Relaxed structures from a DFT study of an adlayer of tmm on Ru(0001)

They can include metastable forms and reference structures, such as a clean host or a free molecule. Learned potentials proposed many of the starting structures, and made any amorphous part.

A slab (C20H30Ru64), relaxed in rev-vdW-DF2 with the first 32 atoms held:
114
Lattice="10.8425 0 0 -5.4212 9.3898 0 0 0 25" pbc="T T F"
Ru 0 1.565 6
Ru 2.711 1.565 6
Ru 5.421 1.565 6
Ru 8.132 1.565 6
Ru -1.355 3.912 6
Ru 1.355 3.912 6
Ru 4.066 3.912 6
Ru 6.777 3.912 6
Ru -2.711 6.26 6
Ru 0 6.26 6
Ru 2.711 6.26 6
Ru 5.421 6.26 6
Ru -4.066 8.607 6
Ru -1.355 8.607 6
Ru 1.355 8.607 6
Ru 4.066 8.607 6
Ru 1.355 0.783 8.138
Ru 4.066 0.783 8.138
Ru 6.777 0.783 8.138
Ru 9.487 0.783 8.138
Ru 0 3.13 8.138
Ru 2.711 3.13 8.138
Ru 5.421 3.13 8.138
Ru 8.132 3.13 8.138
Ru -1.355 5.477 8.138
Ru 1.355 5.477 8.138
Ru 4.066 5.477 8.138
Ru 6.777 5.477 8.138
Ru -2.711 7.825 8.138
Ru 0 7.825 8.138
Ru 2.711 7.825 8.138
Ru 5.421 7.825 8.138
Ru 0.022 1.567 10.245
Ru 4.072 8.61 10.229
Ru 2.713 1.56 10.262
Ru 5.414 1.564 10.264
Ru 8.133 1.554 10.257
Ru -1.338 3.916 10.278
Ru 1.354 3.903 10.257
Ru 4.072 3.906 10.256
Ru 6.773 3.912 10.261
Ru -2.678 6.245 10.26
Ru -0.005 6.266 10.267
Ru 2.712 6.254 10.265
Ru 5.414 6.265 10.265
Ru -4.069 8.63 10.264
Ru -1.332 8.622 10.259
Ru 1.336 8.608 10.251
Ru 9.499 0.682 12.319
Ru 6.779 0.864 12.345
Ru 8.133 3.079 12.299
Ru 2.683 3.157 12.347
Ru 1.315 5.463 12.305
Ru 6.783 5.477 12.276
Ru -2.707 7.816 12.281
Ru 5.521 7.786 12.338
Ru 2.728 7.859 12.282
Ru 1.328 0.761 12.417
Ru 4.087 0.762 12.4
Ru -0.021 3.113 12.39
Ru 5.406 3.193 12.364
Ru -1.365 5.446 12.394
Ru 4.022 5.537 12.36
Ru 0.011 7.834 12.378
H 8.195 2.653 14.144
C -3.974 7.322 14.071
H -2.82 7.568 14.105
H 2.792 8.206 14.115
C 7.437 1.788 14.224
C 3.489 9.135 14.161
C 2.692 3.669 14.422
C 1.115 0.36 14.548
C 4.403 0.593 14.545
C -0.258 3.114 14.539
C 5.183 3.777 14.47
C 3.907 4.461 14.466
C -1.69 5.189 14.528
C 3.786 5.875 14.521
H 6.839 6.305 14.513
C 0.174 7.823 14.533
H 5.397 1.038 14.609
H -2.635 4.625 14.632
H 1.825 4.271 14.706
H 1.114 8.347 14.746
H 4.312 8.704 14.737
H -1.036 2.38 14.781
H 2.803 6.251 14.825
H 2.068 0.76 14.914
H 6.684 2.246 14.86
H 6.022 4.372 14.855
H 4.619 6.46 14.906
H 0.256 6.808 14.932
C 8.134 0.718 14.976
H 0.311 0.956 14.983
H 0.665 2.725 14.967
H 2.724 2.721 14.97
H 5.101 2.817 14.988
H -1.83 6.165 15.007
C -4.455 8.343 15.021
H 3.699 1.237 15.084
C -0.583 4.425 15.141
C -0.898 8.644 15.148
C 0.093 4.859 16.235
C 5.908 8.026 16.245
C 8.015 0.598 16.316
C -1.587 8.298 16.261
H 5.885 6.996 16.608
H 0.881 4.251 16.685
H -0.153 5.789 16.746
H -2.301 8.988 16.713
H -1.442 7.347 16.771
H 7.442 1.321 16.902
H 5.561 8.804 16.928
H 3.055 9.156 16.853

A slab (C20H30Ru64), relaxed in rev-vdW-DF2 with the first 32 atoms held:
114
Lattice="10.8425 0 0 -5.4212 9.3898 0 0 0 25" pbc="T T F"
Ru 0 1.565 6
Ru 2.711 1.565 6
Ru 5.421 1.565 6
Ru 8.132 1.565 6
Ru -1.355 3.912 6
Ru 1.355 3.912 6
Ru 4.066 3.912 6
Ru 6.777 3.912 6
Ru -2.711 6.26 6
Ru 0 6.26 6
Ru 2.711 6.26 6
Ru 5.421 6.26 6
Ru -4.066 8.607 6
Ru -1.355 8.607 6
Ru 1.355 8.607 6
Ru 4.066 8.607 6
Ru 1.355 0.783 8.138
Ru 4.066 0.783 8.138
Ru 6.777 0.783 8.138
Ru 9.487 0.783 8.138
Ru 0 3.13 8.138
Ru 2.711 3.13 8.138
Ru 5.421 3.13 8.138
Ru 8.132 3.13 8.138
Ru -1.355 5.477 8.138
Ru 1.355 5.477 8.138
Ru 4.066 5.477 8.138
Ru 6.777 5.477 8.138
Ru -2.711 7.825 8.138
Ru 0 7.825 8.138
Ru 2.711 7.825 8.138
Ru 5.421 7.825 8.138
Ru -0.004 1.579 10.25
Ru -2.686 6.261 10.247
Ru -0.005 6.272 10.24
Ru 4.05 8.622 10.241
Ru 2.715 1.578 10.254
Ru 5.431 1.559 10.251
Ru 8.132 1.56 10.28
Ru -1.337 3.92 10.272
Ru 1.358 3.901 10.251
Ru 4.074 3.895 10.267
Ru 6.771 3.896 10.274
Ru 2.718 6.277 10.285
Ru 5.406 6.274 10.257
Ru -4.072 8.595 10.258
Ru -1.349 8.595 10.264
Ru 1.369 8.6 10.28
Ru 1.357 0.753 12.295
Ru 4.078 0.795 12.292
Ru 8.157 3.146 12.322
Ru 4.066 5.431 12.306
Ru 1.342 5.492 12.305
Ru 6.761 5.524 12.271
Ru 5.432 7.759 12.327
Ru -2.704 7.914 12.34
Ru 9.477 0.705 12.35
Ru 6.796 0.845 12.371
Ru 0.014 3.12 12.353
Ru 2.705 3.093 12.36
Ru 5.411 3.174 12.376
Ru -1.406 5.455 12.364
Ru -0.04 7.828 12.361
Ru 2.698 7.762 12.515
H 1.377 0.448 14.161
H 1.301 5.527 14.158
C -3.179 9.055 14.16
H 8.079 3.783 14.267
C -2.08 4.698 14.293
H 6.47 6.017 14.277
C 1.97 6.487 14.258
C 6.069 7.074 14.26
C 5.078 3.968 14.376
H 4.535 4.958 14.359
H 3.283 8.329 14.354
C 3.766 9.353 14.357
C 6.983 1.192 14.474
H -1.004 2.273 14.512
C 2.816 2.991 14.506
C -0.248 3.065 14.466
C -0.189 7.74 14.498
H 3.067 0.178 14.684
H -0.919 6.941 14.685
H 6.196 0.492 14.788
H 6.655 2.181 14.793
H 2.301 3.922 14.79
H -2.652 5.466 14.834
H 2.848 6.119 14.813
H 2.25 2.153 14.922
H 6.02 4.157 14.913
H 5.156 6.967 14.876
C -3.725 7.916 14.943
H 4.721 9.184 14.876
H 0.618 2.726 15.036
C -0.866 4.27 15.027
H -0.596 8.653 14.957
C 8.286 0.86 15.105
C 4.186 3.005 15.05
C 1.124 7.375 15.089
C 4.53 2.25 16.122
C -0.438 4.874 16.161
C -3.282 7.619 16.185
C 8.656 1.406 16.287
C 1.54 7.806 16.299
H 3.799 1.582 16.584
H 5.512 2.306 16.591
H -0.963 5.726 16.595
H 0.455 4.521 16.681
H -3.688 6.769 16.739
H 2.507 7.511 16.712
H -2.512 8.216 16.679
H 9.612 1.159 16.756
H 8.025 2.133 16.804
H 0.929 8.481 16.901

A slab (C24H36Ru64), relaxed in rev-vdW-DF2 with the first 32 atoms held:
124
Lattice="10.8425 0 0 -5.4212 9.3898 0 0 0 25" pbc="T T F"
Ru 0 1.565 6
Ru 2.711 1.565 6
Ru 5.421 1.565 6
Ru 8.132 1.565 6
Ru -1.355 3.912 6
Ru 1.355 3.912 6
Ru 4.066 3.912 6
Ru 6.777 3.912 6
Ru -2.711 6.26 6
Ru 0 6.26 6
Ru 2.711 6.26 6
Ru 5.421 6.26 6
Ru -4.066 8.607 6
Ru -1.355 8.607 6
Ru 1.355 8.607 6
Ru 4.066 8.607 6
Ru 1.355 0.783 8.138
Ru 4.066 0.783 8.138
Ru 6.777 0.783 8.138
Ru 9.487 0.783 8.138
Ru 0 3.13 8.138
Ru 2.711 3.13 8.138
Ru 5.421 3.13 8.138
Ru 8.132 3.13 8.138
Ru -1.355 5.477 8.138
Ru 1.355 5.477 8.138
Ru 4.066 5.477 8.138
Ru 6.777 5.477 8.138
Ru -2.711 7.825 8.138
Ru 0 7.825 8.138
Ru 2.711 7.825 8.138
Ru 5.421 7.825 8.138
Ru 5.407 1.553 10.234
Ru -0.01 6.271 10.241
Ru 2.705 6.282 10.245
Ru 5.428 6.285 10.245
Ru -1.359 8.609 10.238
Ru 1.356 8.592 10.248
Ru 4.068 8.617 10.244
Ru -0.002 1.567 10.264
Ru 2.706 1.563 10.273
Ru 8.149 1.564 10.271
Ru -1.354 3.908 10.267
Ru 1.352 3.897 10.274
Ru 4.054 3.885 10.252
Ru 6.787 3.882 10.274
Ru -2.689 6.271 10.281
Ru -4.065 8.626 10.281
Ru 4.093 5.461 12.241
Ru 6.76 0.79 12.281
Ru 5.391 3.2 12.323
Ru 1.364 5.502 12.294
Ru 6.791 5.484 12.261
Ru -0.029 7.83 12.345
Ru 5.389 7.778 12.347
Ru 9.492 0.746 12.377
Ru 1.396 0.812 12.445
Ru 4.074 0.776 12.354
Ru 0.037 3.155 12.388
Ru 2.714 3.177 12.422
Ru -1.414 5.405 12.365
Ru -2.74 7.774 12.376
Ru 2.674 7.756 12.36
Ru 8.086 3.059 12.465
H 4.69 5.584 13.989
H 6.632 0.794 14.099
C 5.206 4.548 14.062
C 7.112 1.863 14.209
C -2.147 4.604 14.246
H 1.523 5.793 14.156
C 2.179 6.742 14.224
H 8.302 3.541 14.27
H -2.835 8.43 14.309
H 5.437 8.647 14.327
C -2.996 7.332 14.431
C 9.198 0.616 14.515
C 4.204 0.975 14.472
H 4.394 2.046 14.47
C -0.038 3.428 14.51
H 6.176 4.859 14.487
H -0.392 6.582 14.512
C -0.045 7.622 14.467
C 5.39 7.565 14.473
C 1.657 0.844 14.614
C 2.991 3.634 14.567
H 3.317 9.009 14.586
H 6.329 2.444 14.708
H -0.503 2.454 14.685
H 1.239 1.822 14.815
H 2.393 4.517 14.793
H -2.938 5.155 14.755
H 3.067 6.397 14.762
H 5.087 0.541 14.944
H -2.135 6.921 14.945
H 0.921 3.474 15.015
H 4.477 7.337 15.03
C 1.3 7.605 15.033
H -0.751 8.239 15.013
H 0.991 0.147 15.132
H 10.12 0.607 15.104
C 8.241 1.565 15.102
H 2.568 2.813 15.146
C 4.361 3.899 15.075
C -0.929 4.452 15.051
C 6.598 7.098 15.137
C 2.999 0.688 15.263
C -0.657 5.114 16.202
C 1.664 8.188 16.198
C 8.356 2.09 16.341
C 4.763 3.623 16.334
C 6.561 6.519 16.369
C 3.096 0.275 16.55
H -1.338 5.842 16.643
H 2.668 8.075 16.612
H 5.759 3.896 16.684
H 0.288 4.949 16.725
H 7.602 2.762 16.753
H 0.963 8.803 16.764
H -3.374 6.21 16.889
H 5.612 6.367 16.886
H 4.068 0.154 17.034
H 9.221 1.865 16.968
H 4.1 3.111 17.035
H 2.209 0.044 17.145

A slab (C24H36Ru64), relaxed in rev-vdW-DF2 with the first 32 atoms held:
124
Lattice="10.8425 0 0 -5.4212 9.3898 0 0 0 25" pbc="T T F"
Ru 0 1.565 6
Ru 2.711 1.565 6
Ru 5.421 1.565 6
Ru 8.132 1.565 6
Ru -1.355 3.912 6
Ru 1.355 3.912 6
Ru 4.066 3.912 6
Ru 6.777 3.912 6
Ru -2.711 6.26 6
Ru 0 6.26 6
Ru 2.711 6.26 6
Ru 5.421 6.26 6
Ru -4.066 8.607 6
Ru -1.355 8.607 6
Ru 1.355 8.607 6
Ru 4.066 8.607 6
Ru 1.355 0.783 8.138
Ru 4.066 0.783 8.138
Ru 6.777 0.783 8.138
Ru 9.487 0.783 8.138
Ru 0 3.13 8.138
Ru 2.711 3.13 8.138
Ru 5.421 3.13 8.138
Ru 8.132 3.13 8.138
Ru -1.355 5.477 8.138
Ru 1.355 5.477 8.138
Ru 4.066 5.477 8.138
Ru 6.777 5.477 8.138
Ru -2.711 7.825 8.138
Ru 0 7.825 8.138
Ru 2.711 7.825 8.138
Ru 5.421 7.825 8.138
Ru 5.422 1.54 10.244
Ru 4.067 3.884 10.248
Ru 6.772 3.897 10.247
Ru -0.009 6.276 10.238
Ru -1.356 8.608 10.249
Ru 8.136 1.542 10.27
Ru 0.003 1.558 10.257
Ru 2.71 1.554 10.257
Ru -1.332 3.918 10.261
Ru 1.357 3.901 10.267
Ru -2.698 6.271 10.287
Ru 2.714 6.285 10.251
Ru 5.425 6.282 10.263
Ru -4.068 8.617 10.281
Ru 1.358 8.609 10.251
Ru 4.067 8.617 10.252
Ru 8.186 3.137 12.288
Ru 5.485 3.155 12.318
Ru 1.359 5.507 12.285
Ru 4.057 5.452 12.257
Ru 6.773 5.462 12.291
Ru 4.069 0.742 12.367
Ru 9.475 0.748 12.39
Ru 1.39 0.801 12.393
Ru 6.796 0.848 12.379
Ru 0.067 3.154 12.361
Ru 2.771 3.19 12.369
Ru -1.388 5.409 12.365
Ru -2.752 7.776 12.392
Ru -0.04 7.819 12.35
Ru 2.667 7.777 12.372
Ru 5.386 7.778 12.37
H 3.677 5.29 14.072
H 8.428 3.32 14.167
C 3.359 4.195 14.231
C -2.107 4.432 14.195
H 5.922 5.035 14.229
H 1.62 5.827 14.165
C 5.765 3.923 14.306
C 2.141 6.85 14.273
H -2.88 8.27 14.348
H 1.915 2.149 14.357
H -0.417 6.465 14.448
C -3.029 7.155 14.406
H 6.649 0.12 14.498
C 9.202 0.545 14.536
C 4.055 0.809 14.493
C 1.668 1.089 14.526
C 6.887 1.198 14.472
H 4.182 1.896 14.461
C 0.059 3.399 14.502
C -0.139 7.528 14.469
C 5.431 7.593 14.511
H 5.659 8.664 14.53
H -0.377 2.403 14.636
H 3.412 8.902 14.564
H 7.904 4.919 14.697
H 2.452 4.323 14.833
H 3.053 6.619 14.831
H 6.082 1.761 14.922
H 6.624 3.544 14.856
H -2.168 6.71 14.885
H 4.917 0.385 14.988
H 1.006 3.446 15.041
C 4.505 3.772 15.048
C -0.898 4.363 15.028
H 4.498 7.412 15.049
H -0.906 8.065 15.015
H 10.123 0.582 15.118
H 0.759 1.037 15.126
C 8.16 1.361 15.15
C 6.569 6.92 15.118
C 1.169 7.55 15.108
C 2.824 0.565 15.231
C -0.699 5.028 16.192
C 8.322 2.06 16.3
C 4.4 3.385 16.339
C 6.491 6.237 16.29
C 1.452 8.043 16.336
C 2.78 0.034 16.481
H -1.433 5.707 16.624
H 0.244 4.921 16.732
H 9.287 2.109 16.806
H 7.492 2.596 16.766
H 3.424 3.284 16.82
H 7.365 5.788 16.763
H 5.533 6.107 16.796
H 2.455 7.978 16.762
H 5.277 3.111 16.927
H 0.693 8.56 16.927
H -1.731 9.105 16.994
H -3.588 9.284 17.006

A slab (C24H36Ru64), relaxed in rev-vdW-DF2 with the first 32 atoms held:
124
Lattice="10.8425 0 0 -5.4212 9.3898 0 0 0 25" pbc="T T F"
Ru 0 1.565 6
Ru 2.711 1.565 6
Ru 5.421 1.565 6
Ru 8.132 1.565 6
Ru -1.355 3.912 6
Ru 1.355 3.912 6
Ru 4.066 3.912 6
Ru 6.777 3.912 6
Ru -2.711 6.26 6
Ru 0 6.26 6
Ru 2.711 6.26 6
Ru 5.421 6.26 6
Ru -4.066 8.607 6
Ru -1.355 8.607 6
Ru 1.355 8.607 6
Ru 4.066 8.607 6
Ru 1.355 0.783 8.138
Ru 4.066 0.783 8.138
Ru 6.777 0.783 8.138
Ru 9.487 0.783 8.138
Ru 0 3.13 8.138
Ru 2.711 3.13 8.138
Ru 5.421 3.13 8.138
Ru 8.132 3.13 8.138
Ru -1.355 5.477 8.138
Ru 1.355 5.477 8.138
Ru 4.066 5.477 8.138
Ru 6.777 5.477 8.138
Ru -2.711 7.825 8.138
Ru 0 7.825 8.138
Ru 2.711 7.825 8.138
Ru 5.421 7.825 8.138
Ru -0.017 1.581 10.247
Ru 5.395 1.568 10.237
Ru 4.04 3.88 10.25
Ru 0.002 6.268 10.247
Ru 5.422 6.281 10.25
Ru 4.072 8.613 10.238
Ru 2.722 1.585 10.256
Ru 8.149 1.573 10.266
Ru -1.351 3.907 10.265
Ru 1.375 3.891 10.295
Ru 6.785 3.88 10.286
Ru -2.691 6.273 10.273
Ru 2.703 6.272 10.253
Ru -4.066 8.591 10.264
Ru -1.356 8.608 10.251
Ru 1.356 8.594 10.25
Ru 1.367 0.799 12.283
Ru 6.777 0.798 12.278
Ru -1.427 5.427 12.341
Ru 4.071 5.442 12.258
Ru 1.398 5.493 12.324
Ru 6.785 5.489 12.265
Ru 2.693 7.781 12.346
Ru 4.12 0.816 12.361
Ru 9.504 0.766 12.355
Ru 0.028 3.179 12.384
Ru 5.346 3.203 12.355
Ru -2.73 7.773 12.372
Ru -0.018 7.834 12.353
Ru 5.418 7.8 12.363
Ru 8.083 3.072 12.487
Ru 2.611 3.014 12.897
H 1.515 0.477 14.022
H 4.645 5.647 13.994
H 6.762 0.844 14.113
C 5.218 4.636 14.063
C 7.221 1.917 14.218
C -2.169 4.713 14.243
H 1.663 5.909 14.183
H 8.284 3.65 14.278
C 2.278 6.88 14.25
C 1.965 1.518 14.36
H 6.204 5.018 14.395
C 9.338 0.726 14.499
C 4.37 1.073 14.486
H 4.689 2.118 14.501
C 0.001 3.64 14.49
H -0.275 6.633 14.531
C -2.871 7.516 14.491
C 0.034 7.684 14.476
C 5.53 7.752 14.519
H -0.427 2.632 14.596
H 5.652 8.832 14.58
H 3.518 9.101 14.623
H 6.442 2.491 14.73
H -2.958 5.278 14.74
H -2.658 8.579 14.653
H 3.186 6.588 14.786
C 3.083 3.797 14.911
H 2.601 4.772 14.886
H -2.038 6.972 14.921
H 5.164 0.523 14.989
H 10.29 0.785 15.041
H 1.154 1.883 14.994
H 0.948 3.701 15.01
C -0.947 4.595 15.046
C 1.375 7.728 15.043
H -0.695 8.274 15.016
C 8.367 1.647 15.102
H 4.605 7.504 15.053
C 3.097 1.052 15.204
C 4.51 4.006 15.198
C -4.13 7.2 15.173
H 2.623 3.226 15.723
C -0.688 5.241 16.21
C 1.716 8.342 16.2
C 8.498 2.163 16.342
C 5.081 3.71 16.385
C 6.64 6.582 16.377
C 2.94 0.727 16.507
H 6.118 3.968 16.596
H 2.723 8.273 16.616
H 0.276 5.107 16.709
H -1.388 5.931 16.678
H 7.743 2.809 16.787
H 0.991 8.939 16.757
H 9.386 1.95 16.944
H -3.317 6.248 16.918
H 5.676 6.423 16.864
H 1.961 0.767 16.991
H 3.783 0.377 17.107
H 4.508 3.218 17.173

A slab (C24H36Ru64), relaxed in rev-vdW-DF2 with the first 32 atoms held:
124
Lattice="10.8425 0 0 -5.4212 9.3898 0 0 0 25" pbc="T T F"
Ru 0 1.565 6
Ru 2.711 1.565 6
Ru 5.421 1.565 6
Ru 8.132 1.565 6
Ru -1.355 3.912 6
Ru 1.355 3.912 6
Ru 4.066 3.912 6
Ru 6.777 3.912 6
Ru -2.711 6.26 6
Ru 0 6.26 6
Ru 2.711 6.26 6
Ru 5.421 6.26 6
Ru -4.066 8.607 6
Ru -1.355 8.607 6
Ru 1.355 8.607 6
Ru 4.066 8.607 6
Ru 1.355 0.783 8.138
Ru 4.066 0.783 8.138
Ru 6.777 0.783 8.138
Ru 9.487 0.783 8.138
Ru 0 3.13 8.138
Ru 2.711 3.13 8.138
Ru 5.421 3.13 8.138
Ru 8.132 3.13 8.138
Ru -1.355 5.477 8.138
Ru 1.355 5.477 8.138
Ru 4.066 5.477 8.138
Ru 6.777 5.477 8.138
Ru -2.711 7.825 8.138
Ru 0 7.825 8.138
Ru 2.711 7.825 8.138
Ru 5.421 7.825 8.138
Ru -0.017 1.584 10.242
Ru 5.402 1.572 10.237
Ru -0.005 6.279 10.242
Ru 2.7 6.266 10.249
Ru 5.417 6.283 10.25
Ru -1.36 8.618 10.242
Ru 4.067 8.606 10.249
Ru 2.73 1.585 10.252
Ru 8.148 1.57 10.268
Ru -1.355 3.907 10.264
Ru 1.383 3.889 10.297
Ru 4.047 3.875 10.252
Ru 6.782 3.881 10.287
Ru -2.7 6.275 10.266
Ru -4.066 8.592 10.263
Ru 1.365 8.591 10.261
Ru 1.378 0.81 12.279
Ru 6.778 0.794 12.29
Ru -1.451 5.421 12.331
Ru 1.324 5.508 12.307
Ru 4.054 5.456 12.255
Ru 6.767 5.495 12.261
Ru 0.012 7.781 12.338
Ru 4.131 0.803 12.366
Ru 9.548 0.824 12.352
Ru 0.022 3.192 12.383
Ru 5.341 3.209 12.368
Ru -2.695 7.781 12.372
Ru 2.727 7.812 12.382
Ru 5.451 7.805 12.366
Ru 8.08 3.069 12.502
Ru 2.657 3.019 12.862
H 1.463 0.549 14.026
C 5.232 4.633 14.046
H 4.634 5.635 13.974
H 6.806 0.779 14.13
H 0.945 5.776 14.139
C 7.257 1.861 14.235
C -2.203 4.727 14.249
C 0.412 6.804 14.161
C 1.982 1.571 14.342
H 8.124 3.711 14.278
H 3.764 9.282 14.311
H 6.202 5.035 14.405
C 4.351 0.855 14.494
C 9.508 0.925 14.476
H -0.378 2.634 14.525
C -0.018 3.669 14.485
C -2.731 7.641 14.521
C 5.641 7.692 14.507
H -0.545 6.554 14.599
C 2.646 7.589 14.584
H -2.659 8.725 14.598
H 4.929 1.761 14.693
H 2.651 4.875 14.708
H -2.95 5.363 14.73
H 3.021 6.558 14.653
H 5.565 8.763 14.706
H 6.469 2.417 14.755
C 3.073 3.868 14.848
H 4.933 0.014 14.889
H 1.192 1.988 14.966
H 0.927 3.769 15.003
H 4.783 7.221 14.986
H -1.852 7.259 15.044
C 1.265 7.592 15.049
H -0.414 0.929 15.07
C 8.419 1.642 15.123
C -1.032 4.504 15.108
C 3.073 1.071 15.208
C 4.499 4.001 15.162
C -3.974 7.255 15.185
H 3.265 8.194 15.252
H 2.546 3.377 15.671
C 0.835 8.178 16.191
C 5.062 3.673 16.345
C 8.46 2.062 16.408
C -0.858 4.978 16.365
C 6.789 6.676 16.408
C 2.906 0.932 16.541
H 6.109 3.902 16.549
H -0.191 8.055 16.544
H 1.51 8.784 16.8
H 7.613 2.555 16.884
H 0.086 4.803 16.889
H -1.618 5.545 16.894
H 5.818 6.47 16.864
H 1.948 1.152 17.02
H 9.356 1.914 17.013
H -3.172 6.454 17.006
H 4.477 3.199 17.134
H 3.716 0.573 17.18
